Relaxed structures from a DFT study of interstitial H in amorphous In-Ga-Zn oxide (In:Ga:Zn = 1:3:2)

They can include metastable forms and reference structures, such as a clean host or a free molecule. Learned potentials proposed many of the starting structures, and made any amorphous part.

A periodic cell (Ga36HIn12O96Zn24, charge +1), relaxed in r2SCAN:
169
Lattice="12.8426 0 0 0 12.8426 0 0 0 12.8426" pbc="T T T"
In 2.209 3.093 0.139
O 8.35 11.772 0.069
O 7.085 1.35 0.334
Ga 5.969 2.845 0.338
O 4.041 8.572 0.321
Ga 10.147 12.097 0.305
In 3.555 6.444 0.378
Zn 10.153 7.743 0.363
O 6.37 9.873 0.449
In 8.878 2.578 0.503
Zn 12.748 5.672 0.478
Zn 12.054 2.729 0.733
O 7.322 4.061 0.676
O 0.726 12.099 0.736
O 1.461 7.057 0.838
O 10.47 3.798 0.938
O 2.262 1.279 1.249
O 4.415 3.006 1.263
O 0.699 4.111 1.34
In 7.337 6.074 1.344
O 11.257 6.486 1.344
O 9.732 9.37 1.32
In 4.445 10.476 1.302
Ga 7.134 12.599 1.306
Zn 1.125 8.778 1.675
Zn 7.816 9.507 1.738
O 5.319 12.471 1.858
Zn 4.11 1.189 2.03
O 10.771 11.978 2.006
O 4.073 5.755 2.241
Ga 10.475 5.092 2.266
O 6.942 7.821 2.338
O 2.498 10.196 2.404
Ga 1.017 11.355 2.401
O 8.971 1.525 2.47
O 12.659 9.921 2.53
Ga 10.845 10.132 2.514
O 11.953 1.91 2.69
O 7.748 11.48 2.672
Zn 1.081 1.643 2.769
O 8.772 5.476 2.791
Zn 5.04 4.061 2.899
Ga 10.604 0.727 2.968
Zn 0.624 4.837 3.155
O 6.301 2.49 3.324
O 5.068 9.788 3.292
O 1.173 12.679 3.626
O 1.442 6.521 3.686
Zn 6.018 11.435 3.703
O 11.523 4.709 3.788
Ga 3.255 6.169 3.805
O 3.481 1.728 3.851
Ga 8.057 2.223 3.925
Zn 5.873 7.935 3.888
O 1.121 3.157 4.076
O 6.266 5.306 4.2
O 10.102 10.038 4.177
Zn 8.91 11.606 4.379
Ga 8.097 5.215 4.526
In 3.356 9.753 4.504
Zn 12.051 2.945 4.582
O 3.72 4.503 4.561
Ga 2.641 0.151 4.7
O 10.253 0.184 4.651
O 3.97 7.596 4.741
O 4.459 12.304 4.671
In 5.431 1.327 4.876
O 8.864 3.56 4.896
O 11.78 7.552 4.911
Ga 0.761 7.607 5.063
O 1.395 9.324 5.123
Ga 2.639 3.066 5.206
O 7.221 11.405 5.323
Zn 10.968 5.834 5.354
O 7.519 1.332 5.496
O 6.93 8.317 5.535
Ga 10.85 9.016 5.479
O 9.101 6.344 5.592
Ga 5.367 4.629 5.731
O 2.466 11.47 5.86
O 2.303 1.342 6.07
O 4.882 2.854 6.214
Ga 6.509 9.944 6.224
O 4.673 10.046 6.255
Zn 11.142 0.281 6.373
Ga 0.812 10.752 6.418
O 12.026 2.225 6.477
O 1.487 6.871 6.586
Ga 8.305 7.655 6.587
O 11.988 9.886 6.623
Zn 3.449 7.203 6.676
Zn 8.105 3.037 6.774
O 6.99 4.66 6.758
O 11.954 5.071 6.836
Ga 4.155 11.765 6.755
O 1.827 3.694 6.851
O 9.606 8.917 6.853
O 5.389 0.28 7.004
O 12.84 12.399 7.045
O 4.492 5.606 7.053
In 7.592 12.697 7.143
Ga 1.043 1.992 7.235
O 9.625 12.336 7.329
Ga 11.351 3.555 7.695
Ga 5.316 1.948 7.829
Ga 0.532 5.822 7.774
O 7.152 10.597 7.819
Zn 10.174 10.593 7.762
O 9.553 3.483 8.05
Zn 3.247 4.394 8.088
O 7.144 1.862 8.224
O 7.476 7.51 8.245
O 1.237 10.137 8.218
O 3.763 8.222 8.274
Zn 12.522 8.928 8.34
In 6.299 5.774 8.354
O 3.66 11.556 8.527
Ga 2.982 9.848 8.664
O 12.401 7.114 8.824
O 4.152 2.864 8.891
O 1.078 1.4 8.963
O 1.826 5.34 9.008
In 0.128 12.235 9.136
O 12.157 3.699 9.309
O 11.479 10.371 9.292
In 7.068 9.276 9.39
Ga 9.124 4.097 9.73
O 4.74 5.803 9.734
O 11.527 0.87 9.925
O 7.495 5.053 10.014
Ga 4.213 7.595 9.973
O 5.361 0.713 10.168
Zn 7.169 1.538 10.206
Ga 12.807 2.263 10.22
O 8.521 0.073 10.272
O 10.057 5.587 10.306
Ga 11.607 6.558 10.395
O 3.61 9.702 10.39
O 8.801 9.928 10.478
In 4.459 11.696 10.541
Ga 4.273 2.135 10.568
O 6.322 10.877 10.583
O 5.92 8.079 10.659
Ga 9.965 1.09 10.77
Ga 1.836 5.719 10.763
Ga 10.584 9.724 10.775
O 8.914 2.665 10.906
Zn 8.479 6.428 11.037
O 1.08 12.003 10.991
Zn 5.764 5.078 11.212
O 2.797 7.27 11.154
Ga 7.911 11.436 11.164
O 10.931 8.034 11.341
O 5.606 3.15 11.392
O 0.124 5.88 11.425
O 2.884 1.589 11.567
Zn 2.614 9.239 11.903
O 0.313 2.439 12.01
O 2.857 4.784 12.017
O 11.152 11.009 12.033
Ga 0.16 10.982 12.226
Ga 2.138 0.092 12.501
Ga 5.871 8.293 12.519
O 3.529 11.657 12.487
O 10.293 1.034 12.636
O 0.863 9.357 12.573
O 5.666 6.362 12.737
O 8.305 7.223 12.677
H 1.23 7.442 12.811

A periodic cell (Ga36HIn12O96Zn24, charge +1), relaxed in HSE06:
169
Lattice="12.8426 0 0 0 12.8426 0 0 0 12.8426" pbc="T T T"
In 2.187 3.095 0.121
O 8.329 11.764 0.058
Ga 5.973 2.851 0.346
O 4.019 8.573 0.319
Ga 10.122 12.094 0.304
O 7.088 1.358 0.369
In 3.556 6.441 0.389
Zn 10.172 7.743 0.377
In 8.87 2.577 0.533
Zn 12.762 5.683 0.474
O 6.345 9.857 0.455
Zn 12.053 2.742 0.742
O 7.322 4.066 0.683
O 0.746 12.1 0.728
O 1.469 7.071 0.831
O 10.459 3.792 0.946
O 2.258 1.296 1.231
O 4.427 3.006 1.273
O 0.695 4.114 1.338
In 7.349 6.082 1.336
O 9.736 9.372 1.324
In 4.429 10.475 1.299
Ga 7.104 12.581 1.29
O 11.266 6.474 1.352
Zn 1.126 8.801 1.651
Zn 7.812 9.49 1.727
O 5.297 12.457 1.841
Zn 4.102 1.199 2.029
O 10.752 11.984 1.999
O 4.069 5.763 2.246
Ga 10.473 5.089 2.268
O 6.952 7.807 2.348
O 2.497 10.199 2.397
Ga 1.026 11.362 2.393
O 8.988 1.553 2.493
O 12.659 9.941 2.515
Ga 10.847 10.143 2.51
O 11.961 1.899 2.695
O 7.731 11.487 2.662
Zn 1.093 1.643 2.771
O 8.77 5.473 2.787
Zn 5.03 4.055 2.911
Ga 10.605 0.729 2.968
Zn 0.615 4.835 3.158
O 6.295 2.476 3.335
O 5.045 9.789 3.287
O 1.196 12.678 3.614
O 1.448 6.508 3.704
Zn 6.006 11.428 3.699
O 11.514 4.706 3.792
Ga 3.258 6.164 3.812
O 3.476 1.728 3.856
Ga 8.046 2.219 3.934
Zn 5.872 7.945 3.887
O 1.123 3.16 4.076
O 6.267 5.289 4.222
O 10.116 10.035 4.172
Zn 8.909 11.596 4.363
Ga 8.097 5.214 4.515
In 3.353 9.743 4.506
O 10.26 0.172 4.643
Zn 12.059 2.942 4.578
O 3.721 4.5 4.567
Ga 2.644 0.152 4.704
O 3.966 7.593 4.742
O 4.464 12.322 4.676
In 5.426 1.333 4.878
O 8.839 3.559 4.902
O 11.791 7.554 4.923
Ga 0.771 7.604 5.069
O 1.404 9.32 5.124
Ga 2.635 3.064 5.202
O 7.221 11.396 5.315
Zn 10.969 5.841 5.363
O 7.508 1.32 5.493
O 6.936 8.327 5.532
Ga 10.861 9.019 5.476
O 9.09 6.335 5.597
Ga 5.369 4.625 5.747
O 2.469 11.47 5.858
O 2.286 1.342 6.062
O 4.884 2.848 6.213
Ga 6.505 9.945 6.22
O 4.672 10.054 6.236
Zn 11.135 0.276 6.372
Ga 0.82 10.749 6.431
O 12.029 2.23 6.482
O 1.488 6.872 6.593
Ga 8.307 7.661 6.579
O 11.996 9.882 6.62
Zn 3.453 7.193 6.685
Zn 8.109 3.042 6.782
O 6.973 4.643 6.793
O 11.96 5.077 6.846
O 9.612 8.914 6.841
Ga 4.158 11.764 6.751
O 1.839 3.684 6.851
O 5.389 0.276 7.007
O 4.494 5.6 7.064
O 12.828 12.38 7.063
In 7.588 12.687 7.116
Ga 1.042 2 7.233
O 9.611 12.327 7.318
Ga 11.356 3.561 7.695
Ga 5.324 1.947 7.817
Ga 0.534 5.833 7.784
O 7.139 10.593 7.813
Zn 10.181 10.591 7.761
O 9.562 3.486 8.054
Zn 3.25 4.378 8.094
O 7.144 1.838 8.213
O 7.466 7.519 8.231
O 1.252 10.127 8.211
O 3.775 8.23 8.273
Zn 12.529 8.938 8.344
In 6.31 5.779 8.36
O 3.681 11.547 8.525
Ga 2.99 9.85 8.663
O 12.407 7.12 8.829
O 4.167 2.843 8.897
O 1.061 1.401 8.955
O 1.825 5.333 9.014
In 0.114 12.254 9.142
O 12.166 3.694 9.301
O 11.478 10.371 9.297
In 7.07 9.277 9.379
Ga 9.128 4.097 9.731
O 4.763 5.812 9.731
O 11.526 0.876 9.945
O 7.51 5.067 10.016
Ga 4.218 7.592 9.962
O 5.372 0.703 10.221
Zn 7.185 1.505 10.181
Ga 12.804 2.267 10.218
O 8.541 0.062 10.282
O 10.077 5.578 10.297
Ga 11.611 6.565 10.394
O 3.604 9.71 10.388
O 8.803 9.921 10.462
In 4.473 11.684 10.538
Ga 4.285 2.129 10.578
O 6.331 10.87 10.571
O 5.912 8.098 10.65
Ga 9.963 1.098 10.784
Ga 1.837 5.727 10.765
Ga 10.584 9.727 10.775
O 8.91 2.662 10.893
Zn 8.515 6.421 11.043
O 1.06 12.012 10.985
O 2.808 7.267 11.141
Zn 5.777 5.086 11.212
Ga 7.917 11.425 11.15
O 10.923 8.036 11.333
O 5.58 3.168 11.415
O 0.13 5.901 11.423
O 2.873 1.601 11.556
Zn 2.602 9.224 11.884
O 0.303 2.462 12.003
O 2.834 4.8 12.041
O 11.144 11.013 12.036
Ga 0.152 10.996 12.225
Ga 2.148 0.096 12.489
Ga 5.83 8.302 12.503
O 3.535 11.666 12.471
O 10.263 1.03 12.645
O 0.853 9.369 12.556
O 5.664 6.382 12.737
O 8.343 7.188 12.692
H 1.239 7.45 12.806

A periodic cell (Ga36HIn12O96Zn24, charge +1), relaxed in r2SCAN:
169
Lattice="12.8426 0 0 0 12.8426 0 0 0 12.8426" pbc="T T T"
O 8.332 11.809 0.135
In 2.211 3.137 0.164
O 7.066 1.387 0.322
Ga 5.93 2.868 0.344
O 3.982 8.644 0.307
Ga 10.127 12.156 0.327
Zn 0.076 5.829 0.448
Zn 10.157 7.755 0.448
O 6.364 9.891 0.406
In 8.842 2.621 0.504
In 3.498 6.506 0.481
Zn 12.036 2.831 0.725
O 7.274 4.089 0.709
O 0.768 12.074 0.718
O 10.427 3.859 0.894
O 1.544 6.987 0.987
O 2.233 1.313 1.261
O 4.395 3.01 1.302
O 0.68 4.123 1.322
In 7.313 6.115 1.333
O 9.728 9.423 1.323
In 4.44 10.54 1.297
O 11.364 6.557 1.361
Ga 7.167 12.697 1.389
Zn 0.724 8.547 1.451
Zn 7.794 9.565 1.734
O 5.352 12.52 1.918
O 10.809 12.014 2.003
Zn 4.086 1.197 2.06
Ga 10.507 5.157 2.212
O 4.205 5.795 2.288
O 7.002 7.856 2.348
O 8.916 1.477 2.444
O 12.677 9.898 2.421
Ga 1.065 11.33 2.393
Ga 10.86 10.176 2.505
O 2.631 10.4 2.48
O 11.906 1.958 2.686
O 7.767 11.499 2.703
Zn 1.029 1.638 2.768
O 8.803 5.527 2.755
Zn 5.09 4.066 2.911
Ga 10.587 0.749 2.971
Zn 0.628 4.87 3.112
O 6.286 2.441 3.338
O 5.131 9.802 3.274
O 1.11 12.682 3.634
O 11.521 4.738 3.74
Zn 6.008 11.468 3.714
Ga 3.297 6.177 3.812
O 1.482 6.445 3.794
O 3.447 1.725 3.878
Ga 8.04 2.188 3.93
Zn 5.881 7.98 3.857
O 1.094 3.175 4.064
O 6.32 5.248 4.218
O 10.186 10.096 4.191
Zn 8.913 11.601 4.402
Ga 8.153 5.199 4.476
In 3.373 9.807 4.453
Zn 12.022 2.991 4.556
O 3.755 4.5 4.573
Ga 2.571 0.166 4.734
O 10.22 0.229 4.657
O 4 7.634 4.714
O 4.402 12.296 4.692
In 5.396 1.308 4.899
O 8.888 3.53 4.858
O 11.829 7.559 4.866
Ga 0.814 7.625 5.068
O 1.411 9.355 5.11
Ga 2.621 3.11 5.159
Zn 10.993 5.862 5.302
O 7.212 11.401 5.331
O 7.508 1.329 5.524
O 6.91 8.298 5.544
Ga 10.877 8.994 5.462
O 9.117 6.32 5.589
Ga 5.408 4.61 5.747
O 2.413 11.527 5.934
O 2.254 1.436 6.075
O 4.901 2.847 6.244
Ga 6.484 9.932 6.214
O 4.648 10.046 6.231
Zn 11.129 0.278 6.367
O 12.01 2.228 6.485
Ga 0.81 10.686 6.474
O 1.583 6.917 6.59
Zn 3.547 7.292 6.645
Ga 8.308 7.646 6.563
Zn 8.077 2.978 6.739
O 11.995 5.003 6.721
O 12.006 9.78 6.671
O 1.787 3.845 6.846
O 7.006 4.611 6.813
O 9.594 8.918 6.795
Ga 4.123 11.749 6.778
O 5.372 0.258 7.014
O 4.541 5.649 7.032
O 12.78 12.33 7.08
Ga 1.026 2.125 7.224
In 7.59 12.657 7.158
O 9.631 12.293 7.32
Ga 11.279 3.576 7.613
Ga 0.739 5.624 7.579
Zn 10.274 10.565 7.712
Ga 5.326 1.921 7.847
O 7.128 10.577 7.811
O 9.52 3.425 8.032
Zn 3.384 4.456 8.159
O 7.516 7.504 8.245
O 1.211 10.025 8.244
O 7.151 1.795 8.254
O 3.826 8.273 8.279
In 6.327 5.789 8.358
Zn 12.533 8.739 8.4
O 3.64 11.541 8.555
O 12.454 6.856 8.709
Ga 2.948 9.841 8.73
O 1.007 1.526 8.94
O 4.14 2.828 8.89
O 1.861 5.232 9.044
In 0.094 12.299 9.136
O 12.093 3.845 9.292
O 11.477 10.283 9.292
In 7.073 9.269 9.381
Ga 8.984 4.015 9.696
O 4.722 5.777 9.694
O 11.48 0.982 9.881
Ga 4.208 7.574 9.945
O 7.452 5.054 10.046
Ga 11.817 5.679 9.982
O 5.331 0.705 10.219
Zn 7.157 1.398 10.225
Ga 12.773 2.337 10.228
O 10.035 5.46 10.243
O 8.54 12.807 10.325
O 3.488 9.733 10.479
Ga 4.256 2.144 10.589
O 5.884 8.093 10.628
O 8.754 9.824 10.616
O 6.307 10.877 10.554
In 4.426 11.674 10.575
Ga 9.932 1.062 10.789
Ga 1.898 5.691 10.789
Ga 10.551 9.804 10.794
O 8.825 2.604 10.887
O 1.054 12.086 10.963
Zn 8.54 6.347 11.059
O 2.806 7.258 11.106
Zn 5.67 5.116 11.251
Ga 7.863 11.363 11.269
O 5.539 3.196 11.419
O 0.148 5.717 11.369
O 11.121 8.191 11.508
O 2.827 1.647 11.559
H 12.07 8.335 11.738
Zn 2.44 9.05 11.919
O 0.275 2.524 11.989
O 11.12 11.163 11.968
O 2.937 4.808 12.061
Ga 0.133 11.053 12.18
O 0.618 9.319 12.385
Ga 2.15 0.141 12.521
Ga 5.76 8.353 12.475
O 3.578 11.783 12.524
O 10.273 1.087 12.646
O 5.637 6.438 12.738
O 8.421 7.141 12.683

A periodic cell (Ga36HIn12O96Zn24, charge +1), relaxed in HSE06:
169
Lattice="12.8426 0 0 0 12.8426 0 0 0 12.8426" pbc="T T T"
In 2.196 3.143 0.147
O 8.305 11.791 0.108
O 3.964 8.634 0.295
Ga 10.092 12.151 0.327
O 7.071 1.389 0.369
Ga 5.939 2.869 0.353
Zn 0.087 5.853 0.448
O 6.332 9.873 0.422
In 3.497 6.502 0.494
Zn 10.169 7.76 0.46
In 8.839 2.612 0.555
Zn 12.044 2.853 0.737
O 7.28 4.09 0.715
O 0.786 12.081 0.715
O 10.421 3.85 0.906
O 1.554 7.013 0.975
O 2.233 1.332 1.243
O 4.41 3.01 1.309
O 0.687 4.137 1.32
In 7.327 6.117 1.322
O 9.727 9.427 1.33
In 4.413 10.523 1.29
Ga 7.109 12.647 1.345
O 11.358 6.54 1.362
Zn 0.778 8.596 1.451
Zn 7.787 9.544 1.725
O 5.311 12.495 1.89
O 10.781 12.019 1.997
Zn 4.08 1.208 2.061
Ga 10.503 5.151 2.216
O 4.194 5.796 2.294
O 7.009 7.837 2.355
O 12.674 9.922 2.417
Ga 1.071 11.338 2.389
O 8.957 1.529 2.482
Ga 10.86 10.186 2.503
O 2.607 10.357 2.465
O 11.926 1.948 2.695
O 7.742 11.512 2.685
Zn 1.05 1.643 2.773
O 8.798 5.516 2.755
Zn 5.079 4.062 2.923
Ga 10.598 0.753 2.976
Zn 0.621 4.874 3.116
O 5.105 9.797 3.267
O 6.282 2.431 3.352
O 1.143 12.683 3.621
O 11.512 4.738 3.746
Zn 5.993 11.456 3.706
Ga 3.297 6.173 3.821
O 1.486 6.449 3.795
O 3.444 1.729 3.883
Ga 8.032 2.191 3.943
Zn 5.881 7.983 3.857
O 1.099 3.184 4.066
O 6.317 5.236 4.239
O 10.185 10.084 4.183
In 3.365 9.787 4.449
Zn 8.909 11.595 4.379
Ga 8.149 5.2 4.473
Zn 12.034 2.991 4.552
O 3.753 4.5 4.583
Ga 2.58 0.169 4.739
O 10.239 0.204 4.65
O 3.996 7.628 4.718
O 4.407 12.314 4.686
In 5.393 1.313 4.901
O 8.863 3.534 4.875
O 11.838 7.561 4.888
Ga 0.822 7.622 5.074
O 1.422 9.35 5.118
Ga 2.618 3.111 5.16
Zn 10.991 5.868 5.311
O 7.213 11.393 5.32
O 7.5 1.318 5.522
O 6.918 8.311 5.539
Ga 10.886 9.001 5.46
O 9.106 6.317 5.592
Ga 5.408 4.605 5.761
O 2.414 11.533 5.934
O 2.243 1.439 6.07
O 4.9 2.84 6.24
Ga 6.477 9.936 6.207
O 4.645 10.056 6.207
Zn 11.124 0.267 6.371
O 12.013 2.233 6.491
Ga 0.821 10.683 6.491
O 1.587 6.901 6.586
Ga 8.309 7.655 6.556
Zn 8.08 2.981 6.748
O 11.998 5.005 6.732
Zn 3.55 7.275 6.655
O 12.011 9.787 6.665
O 1.79 3.837 6.849
O 6.988 4.594 6.843
O 9.604 8.912 6.791
Ga 4.122 11.745 6.774
O 5.367 0.252 7.01
O 4.542 5.636 7.046
O 12.775 12.316 7.108
In 7.587 12.647 7.131
Ga 1.024 2.129 7.221
O 9.617 12.284 7.314
Ga 11.282 3.579 7.615
Ga 0.74 5.627 7.587
Zn 10.281 10.562 7.715
Ga 5.331 1.915 7.832
O 7.108 10.576 7.805
O 9.528 3.431 8.038
O 7.147 1.769 8.238
Zn 3.379 4.429 8.159
O 7.5 7.511 8.229
O 1.236 9.987 8.225
O 3.854 8.276 8.276
In 6.336 5.79 8.363
Zn 12.539 8.743 8.4
O 3.659 11.528 8.552
O 12.462 6.853 8.712
Ga 2.963 9.834 8.725
O 0.989 1.538 8.936
O 4.16 2.807 8.896
O 1.861 5.218 9.047
In 0.075 12.337 9.149
O 12.095 3.849 9.29
O 11.482 10.285 9.296
In 7.067 9.267 9.367
Ga 8.991 4.02 9.698
O 4.745 5.778 9.694
O 11.476 0.998 9.904
Ga 4.218 7.563 9.933
O 7.468 5.067 10.044
Ga 11.829 5.675 9.979
Zn 7.168 1.387 10.198
Ga 12.771 2.35 10.231
O 10.051 5.457 10.237
O 5.343 0.69 10.266
O 8.555 12.809 10.32
O 3.485 9.742 10.473
O 6.312 10.863 10.549
Ga 4.27 2.132 10.597
O 5.88 8.104 10.622
O 8.763 9.828 10.576
In 4.438 11.659 10.572
Ga 9.925 1.079 10.803
Ga 1.899 5.695 10.787
Ga 10.555 9.814 10.793
O 8.818 2.606 10.871
O 1.028 12.104 10.96
Zn 8.568 6.346 11.059
O 2.808 7.257 11.075
Ga 7.876 11.361 11.23
Zn 5.684 5.116 11.253
O 5.528 3.2 11.438
O 0.154 5.724 11.365
O 11.135 8.222 11.527
O 2.824 1.656 11.553
H 12.077 8.381 11.762
Zn 2.428 9.034 11.89
O 0.271 2.547 11.986
O 11.109 11.174 11.973
O 2.92 4.823 12.078
Ga 0.122 11.076 12.184
O 0.619 9.348 12.383
Ga 2.161 0.147 12.514
Ga 5.733 8.353 12.464
O 3.573 11.779 12.505
O 10.233 1.081 12.655
O 5.636 6.446 12.741
O 8.443 7.12 12.69

A periodic cell (Ga36HIn12O96Zn24, charge +1), relaxed in r2SCAN:
169
Lattice="12.8426 0 0 0 12.8426 0 0 0 12.8426" pbc="T T T"
O 8.299 11.77 0.078
In 2.207 3.102 0.156
O 7.1 1.376 0.331
O 3.97 8.611 0.284
Ga 10.092 12.099 0.304
Ga 5.962 2.843 0.356
Zn 10.182 7.757 0.361
O 6.349 9.839 0.42
In 8.884 2.622 0.499
Zn 0.11 5.819 0.48
In 3.521 6.433 0.475
Zn 12.061 2.811 0.707
O 7.297 4.095 0.658
O 0.774 12.059 0.72
O 10.469 3.864 0.906
O 1.585 6.997 0.98
O 2.26 1.29 1.272
O 4.41 3.006 1.275
O 0.699 4.115 1.321
In 7.339 6.104 1.345
O 9.743 9.403 1.281
In 4.452 10.509 1.296
O 11.379 6.585 1.359
Ga 7.166 12.656 1.351
Zn 0.591 8.467 1.468
Zn 7.808 9.513 1.712
O 5.365 12.496 1.905
Zn 4.12 1.183 2.046
O 10.79 11.987 1.98
Ga 10.54 5.166 2.229
O 4.207 5.772 2.296
O 8.951 1.507 2.442
O 7.022 7.827 2.377
Ga 1.075 11.282 2.393
O 12.662 9.876 2.469
Ga 10.841 10.155 2.5
O 2.673 10.419 2.493
O 11.935 1.934 2.669
O 7.784 11.48 2.671
Zn 1.046 1.59 2.778
O 8.824 5.5 2.763
Ga 10.603 0.736 2.939
Zn 5.092 4.053 2.919
Zn 0.662 4.829 3.133
O 6.309 2.465 3.322
O 5.152 9.764 3.284
O 1.141 12.635 3.637
Zn 6.036 11.436 3.699
O 11.552 4.733 3.763
Ga 3.301 6.158 3.827
O 1.485 6.426 3.821
O 3.495 1.7 3.861
Ga 8.066 2.208 3.92
Zn 5.907 7.941 3.89
O 1.131 3.131 4.051
O 6.321 5.281 4.217
O 10.12 10.041 4.165
Zn 8.919 11.606 4.372
Zn 12.053 2.96 4.55
Ga 8.157 5.208 4.495
In 3.398 9.769 4.46
O 10.242 0.199 4.623
O 3.76 4.479 4.579
Ga 2.637 0.12 4.695
O 4.477 12.285 4.701
O 3.999 7.603 4.752
In 5.432 1.319 4.894
O 8.902 3.541 4.866
O 11.827 7.558 4.899
Ga 0.812 7.624 5.08
O 1.414 9.356 5.08
Ga 2.639 3.052 5.185
Zn 11.02 5.84 5.343
O 7.238 11.405 5.326
O 7.529 1.33 5.499
Ga 10.869 9.004 5.456
O 9.142 6.321 5.601
O 6.962 8.291 5.551
Ga 5.398 4.623 5.744
O 2.492 11.478 5.907
O 2.301 1.335 6.054
O 4.918 2.847 6.243
Ga 6.541 9.929 6.209
O 4.701 10.001 6.242
Zn 11.137 0.301 6.333
O 12.036 2.243 6.448
Ga 0.811 10.768 6.371
Ga 8.331 7.627 6.596
O 11.989 9.901 6.591
O 1.532 6.972 6.653
Zn 3.507 7.26 6.686
Zn 8.14 3.005 6.754
O 1.837 3.689 6.835
O 7.032 4.626 6.755
O 12 5.105 6.845
O 9.633 8.89 6.841
Ga 4.197 11.721 6.754
O 5.403 0.26 7.028
O 12.825 12.412 6.998
O 4.539 5.645 7.066
In 7.6 12.698 7.149
Ga 1.045 1.981 7.22
O 9.634 12.352 7.317
Ga 11.391 3.573 7.673
Zn 10.13 10.589 7.719
Ga 0.579 5.86 7.783
O 7.204 10.574 7.806
Ga 5.329 1.927 7.86
O 9.59 3.472 8.022
Zn 3.265 4.383 8.043
O 7.165 1.864 8.229
O 1.202 10.183 8.182
O 7.494 7.492 8.265
Zn 12.496 8.947 8.301
In 6.392 5.705 8.359
O 3.745 8.258 8.377
O 3.812 11.423 8.558
Ga 2.906 9.841 8.702
O 12.447 7.146 8.831
O 1.06 1.356 8.944
O 4.132 2.858 8.879
O 1.878 5.351 9.007
In 0.045 12.223 9.092
O 12.197 3.672 9.289
O 11.428 10.371 9.262
In 7.028 9.266 9.373
Ga 9.174 4.071 9.708
O 4.835 5.637 9.734
O 11.515 0.852 9.94
Ga 4.209 7.332 9.896
O 7.561 5.046 10.044
O 5.356 0.77 10.114
Zn 7.177 1.572 10.218
Ga 12.815 2.238 10.217
O 10.123 5.562 10.232
O 8.488 0.061 10.289
Ga 11.638 6.573 10.383
O 8.739 9.91 10.501
Ga 4.263 2.185 10.571
O 5.703 8.199 10.595
O 2.85 10.104 10.571
O 6.262 10.868 10.575
In 4.462 11.791 10.571
H 2.123 10.81 10.686
Ga 9.949 1.062 10.783
Ga 1.812 5.675 10.783
Ga 10.539 9.731 10.755
O 8.93 2.659 10.895
O 1.071 11.935 10.947
Zn 8.62 6.41 11.045
O 2.803 7.236 11.056
Ga 7.857 11.424 11.176
Zn 5.885 5.063 11.28
O 10.855 8.02 11.287
O 5.631 3.14 11.399
O 0.103 5.811 11.4
O 2.873 1.611 11.56
O 0.319 2.401 12.009
O 2.874 4.787 12.031
O 11.088 11.073 11.97
Zn 2.343 8.85 12.05
Ga 0.088 11.003 12.226
Ga 5.742 8.325 12.46
O 0.565 9.293 12.486
O 3.644 11.829 12.523
Ga 2.166 0.126 12.558
O 10.255 1.038 12.646
O 5.645 6.417 12.715
O 8.377 7.161 12.685
